Relaxed structures from a DFT study of gaseous CuO2; name: copper dioxide

They can include metastable forms and fragments. An ion may have rearranged or come apart. Learned potentials proposed many of the starting structures.

The neutral form of CuO2 (1 Cu and 2 O atoms, quartet), relaxed in ωB97X-D3(BJ):
3
pbc="F F F"
Cu 0 -0.001 0.001
O 1.625 -0.149 0.596
O -1.625 0.149 -0.597

The cation of CuO2 (1 Cu and 2 O atoms, charge +1, quintet), relaxed in ωB97X-D3(BJ):
3
pbc="F F F"
Cu 0.254 -0.052 1.895
O -0.203 0.042 -1.539
O -0.051 0.01 -0.355

The anion of CuO2 (1 Cu and 2 O atoms, charge -1, triplet), relaxed in ωB97X-D3(BJ):
3
pbc="F F F"
Cu 0 0.001 0.001
O 1.627 -0.15 0.599
O -1.626 0.149 -0.6
